Relaxed surfaces of Ta3Os (P4/mmm)

Miller indices refer to the conventional cell with roughly a = 3.2 Å, c = 6.5 Å. A slab's termination, or an adsorbate's site, needn't be the most stable one. Unless it was free, the lattice is the bulk crystal's, which may come from another functional.

A (110) slab (7 Os and 21 Ta atoms), relaxed in PBEsol:
28
Lattice="4.5168 0 0 0 6.5142 0 0 0 28.4504" pbc="T T F"
Ta 0 0 7.456
Ta 2.258 1.721 7.467
Ta 2.258 4.793 7.467
Os 0 3.257 7.676
Ta 2.258 0 9.67
Ta 0 1.662 9.712
Os 2.258 3.257 9.737
Ta 0 4.852 9.712
Ta 0 0 11.962
Ta 2.258 1.667 11.969
Os 0 3.257 11.985
Ta 2.258 4.847 11.969
Ta 2.258 0 14.225
Ta 0 1.666 14.225
Os 2.258 3.257 14.225
Ta 0 4.848 14.225
Ta 0 0 16.488
Ta 2.258 1.667 16.482
Os 0 3.257 16.465
Ta 2.258 4.847 16.482
Ta 0 1.662 18.739
Os 2.258 3.257 18.713
Ta 0 4.852 18.739
Ta 2.258 0 18.781
Os 0 3.257 20.774
Ta 0 0 20.994
Ta 2.258 1.721 20.984
Ta 2.258 4.793 20.984

A (102) slab (7 Os and 21 Ta atoms), relaxed in PBEsol:
28
Lattice="3.1939 0 0 0 9.1235 0 0 0 28.638" pbc="T T F"
Ta 0 4.69 7.43
Ta 1.597 2.274 7.486
Ta 1.597 7.031 7.538
Os 0 0.085 7.694
Ta 1.597 4.729 9.733
Ta 1.597 0.097 9.763
Ta 0 2.442 9.758
Os 0 6.925 9.767
Os 0 4.74 12.028
Ta 1.597 6.98 12.018
Ta 0 0.174 12.056
Ta 1.597 2.49 12.064
Os 0 2.504 14.319
Ta 1.597 4.753 14.278
Ta 0 7.066 14.319
Ta 1.597 0.256 14.36
Os 0 0.269 16.61
Ta 1.597 2.519 16.574
Ta 0 4.835 16.582
Ta 1.597 7.153 16.62
Ta 1.597 0.28 18.905
Ta 0 2.567 18.88
Ta 1.597 4.912 18.875
Os 0 7.208 18.871
Os 0 4.924 20.944
Ta 1.597 7.101 21.1
Ta 0 0.319 21.208
Ta 1.597 2.735 21.152

A (101) slab (10 Os and 30 Ta atoms), relaxed in PBEsol:
40
Lattice="3.1939 0 0 0 14.51 0 0 0 29.2386" pbc="T T F"
Ta 0 0.02 7.596
Ta 1.597 4.787 8.228
Ta 1.597 12.303 8.212
Os 0 2.952 8.971
Os 0 10.275 9.078
Ta 1.597 8.137 9.542
Ta 1.597 0.803 9.623
Ta 0 5.896 10.194
Ta 0 13.141 10.336
Ta 1.597 3.647 11.012
Ta 1.597 10.902 11.05
Os 0 8.74 11.747
Os 0 1.494 11.796
Ta 1.597 6.649 12.44
Ta 1.597 13.893 12.517
Ta 0 4.463 13.167
Ta 0 11.684 13.211
Ta 1.597 2.257 13.878
Ta 1.597 9.477 13.906
Os 0 0.112 14.619
Os 0 7.367 14.619
Ta 1.597 5.258 15.333
Ta 1.597 12.478 15.361
Ta 0 3.051 16.028
Ta 0 10.272 16.072
Ta 1.597 0.842 16.721
Ta 1.597 8.086 16.798
Os 0 13.241 17.443
Os 0 5.995 17.492
Ta 1.597 3.833 18.189
Ta 1.597 11.088 18.226
Ta 0 1.594 18.903
Ta 0 8.839 19.045
Ta 1.597 13.932 19.616
Ta 1.597 6.598 19.696
Os 0 4.46 20.161
Os 0 11.783 20.267
Ta 1.597 2.432 21.026
Ta 1.597 9.948 21.011
Ta 0 0.205 21.643

A (001) slab (4 Os and 12 Ta atoms), relaxed in PBEsol:
16
Lattice="4.5168 0 0 0 4.5168 0 0 0 27.9284" pbc="T T F"
Os 0 0 7.76
Ta 2.258 0 9.004
Ta 0 2.258 9.004
Ta 0 0 10.744
Ta 2.258 2.258 10.675
Ta 2.258 0 12.384
Ta 0 2.258 12.384
Os 2.258 2.258 13.95
Os 0 0 13.978
Ta 2.258 0 15.545
Ta 0 2.258 15.545
Ta 2.258 2.258 17.184
Ta 0 0 17.253
Ta 2.258 0 18.924
Ta 0 2.258 18.924
Os 2.258 2.258 20.168
